Relaxed structures: Ga3SbS4

Biaxial strain was applied to Ga3SbS4 in the (001) plane. Positive strain is tensile. Indices refer to the conventional cell of the ordered crystal (I4/mmm). The atoms and the rest of the lattice relaxed, so that the only stress is the imposed one.

Ga3SbS4 (I4/mmm), relaxed in r2SCAN (VASP):
{"group": "I4/mmm", "cell": {"a": 5.43, "c": 10.717}, "sites": [["Ga", "2b", 0, 0, 0.5], ["Ga", "4d", 0, 0.5, 0.25], ["S", "4c", 0, 0.5, 0], ["S", "4e", 0, 0, 0.2551], ["Sb", "2a", 0, 0, 0]]}

Ga3SbS4 (I4/mmm), -1.5% biaxial strain in the (001) plane, relaxed in r2SCAN (VASP):
{"group": "I4/mmm", "cell": {"a": 5.348, "c": 10.847}, "sites": [["Ga", "2b", 0, 0, 0.5], ["Ga", "4d", 0, 0.5, 0.25], ["S", "4c", 0, 0.5, 0], ["S", "4e", 0, 0, 0.2544], ["Sb", "2a", 0, 0, 0]]}

Ga3SbS4 (I4/mmm), -1.5% biaxial strain in the (001) plane, relaxed in PBE (GPAW):
{"group": "I4/mmm", "cell": {"a": 5.387, "c": 11.0}, "sites": [["Ga", "2b", 0, 0, 0.5], ["Ga", "4d", 0, 0.5, 0.25], ["S", "4c", 0, 0.5, 0], ["S", "4e", 0, 0, 0.2516], ["Sb", "2a", 0, 0, 0]]}

Ga3SbS4 (I4/mmm), -3% biaxial strain in the (001) plane, relaxed in r2SCAN (VASP):
{"group": "I4/mmm", "cell": {"a": 5.267, "c": 10.953}, "sites": [["Ga", "2b", 0, 0, 0.5], ["Ga", "4d", 0, 0.5, 0.25], ["S", "4c", 0, 0.5, 0], ["S", "4e", 0, 0, 0.2544], ["Sb", "2a", 0, 0, 0]]}

Ga3SbS4 (I4/mmm), -3% biaxial strain in the (001) plane, relaxed in PBE (GPAW):
{"group": "I4/mmm", "cell": {"a": 5.305, "c": 11.148}, "sites": [["Ga", "2b", 0, 0, 0.5], ["Ga", "4d", 0, 0.5, 0.25], ["S", "4c", 0, 0.5, 0], ["S", "4e", 0, 0, 0.2505], ["Sb", "2a", 0, 0, 0]]}

Ga3SbS4 (I4/mmm), -4.5% biaxial strain in the (001) plane, relaxed in r2SCAN (VASP):
{"group": "I4/mmm", "cell": {"a": 5.185, "c": 11.153}, "sites": [["Ga", "2b", 0, 0, 0.5], ["Ga", "4d", 0, 0.5, 0.25], ["S", "4c", 0, 0.5, 0], ["S", "4e", 0, 0, 0.2716], ["Sb", "2a", 0, 0, 0]]}

Ga3SbS4 (I4/mmm), -4.5% biaxial strain in the (001) plane, relaxed in PBE (GPAW):
{"group": "I4/mmm", "cell": {"a": 5.223, "c": 11.249}, "sites": [["Ga", "2b", 0, 0, 0.5], ["Ga", "4d", 0, 0.5, 0.25], ["S", "4c", 0, 0.5, 0], ["S", "4e", 0, 0, 0.2512], ["Sb", "2a", 0, 0, 0]]}

Ga3SbS4 (I4/mmm), -4.5% biaxial strain in the (001) plane, other dimensions held, relaxed in r2SCAN (VASP):
{"group": "I4/mmm", "cell": {"a": 5.185, "c": 10.716}, "sites": [["Ga", "2b", 0, 0, 0.5], ["Ga", "4d", 0, 0.5, 0.25], ["S", "4c", 0, 0.5, 0], ["S", "4e", 0, 0, 0.2591], ["Sb", "2a", 0, 0, 0]]}

Ga3SbS4 (I4/mmm), -4.5% biaxial strain in the (001) plane, other dimensions held, relaxed in PBE (GPAW):
{"group": "I4/mmm", "cell": {"a": 5.223, "c": 10.872}, "sites": [["Ga", "2b", 0, 0, 0.5], ["Ga", "4d", 0, 0.5, 0.25], ["S", "4c", 0, 0.5, 0], ["S", "4e", 0, 0, 0.2557], ["Sb", "2a", 0, 0, 0]]}
